Relaxed surfaces of CaLaNd2Te4 (P4/mmm)

Miller indices refer to the conventional cell with roughly a = 6.4 Å, c = 6.4 Å. A slab's termination, or an adsorbate's site, needn't be the most stable one. Unless it was free, the lattice is the bulk crystal's, which may come from another functional.

A (100) slab (2 Ca, 2 La, 4 Nd and 8 Te atoms), relaxed in r2SCAN with the first 8 atoms held:
16
Lattice="6.3963 0 0 0 6.4014 0 0 0 25.242" pbc="T T F"
Ca 0 0 11.021
Te 3.198 0 11.021
Te 0 3.201 11.021
Nd 3.198 3.201 11.021
Te 0 0 14.221
Nd 3.198 0 14.221
La 0 3.201 14.221
Te 3.198 3.201 14.221
Te 3.198 3.201 7.611
Te 0 0 7.701
Nd 3.198 0 8.032
La 0 3.201 7.953
Nd 3.198 3.201 17.194
Ca 0 0 17.296
Te 3.198 0 17.543
Te 0 3.201 17.599

A (001) slab (2 Ca, 2 La, 4 Nd and 8 Te atoms), relaxed in r2SCAN with the first 8 atoms held:
16
Lattice="6.4014 0 0 0 6.4014 0 0 0 25.2345" pbc="T T F"
Te 0 0 11.018
Nd 3.201 0 11.018
Nd 0 3.201 11.018
Te 3.201 3.201 11.018
Ca 0 0 14.216
Te 3.201 0 14.216
Te 0 3.201 14.216
La 3.201 3.201 14.216
Te 3.201 0 7.684
Te 0 3.201 7.684
Ca 0 0 7.97
La 3.201 3.201 7.992
Nd 3.201 0 17.22
Nd 0 3.201 17.22
Te 0 0 17.534
Te 3.201 3.201 17.682
